Relaxed structures: I4/mmm In(001) on Fm-3m NbC(100)

1 cell of In(001) on 1 of NbC(100), with [010] along [011]; the film is strained by −4.3% and −4.3% in the plane and +8.6% along its normal. The learned potential PET-MAD placed the film on the substrate, for up to three pairs of terminations. DFT then relaxed up to 6 Å on each side of the interface, with the rest of the substrate held and the rest of the film rigid, and the same atoms of each slab alone.

The interface (C6In5Nb6), relaxed in r2SCAN+rVV10:
17
Lattice="3.1643 0 0 0 3.1643 0 0 0 38.4" pbc="T T F"
C 0.004 0 7.236
Nb 1.586 1.584 7.453
C 1.584 1.581 9.518
Nb 0.002 0 9.573
C 0 0 11.771
Nb 1.582 1.582 11.771
Nb 3.163 0.005 14.032
C 1.581 1.589 13.98
C 0 0.003 16.243
Nb 1.582 1.586 16.185
Nb 0 0.005 18.326
C 1.582 1.588 18.548
In 1.588 1.498 21
In 0.029 2.739 23.852
In 1.607 1.271 26.498
In 0.024 2.845 29.026
In 1.605 1.266 31.543

The strained slab of I4/mmm In(001) alone (In5), relaxed in r2SCAN+rVV10:
5
Lattice="3.1643 0 0 0 3.1643 0 0 0 24" pbc="T T F"
In 1.575 1.305 6.868
In 0.002 2.877 9.459
In 1.609 1.32 11.992
In 0.026 2.894 14.52
In 1.607 1.316 17.036
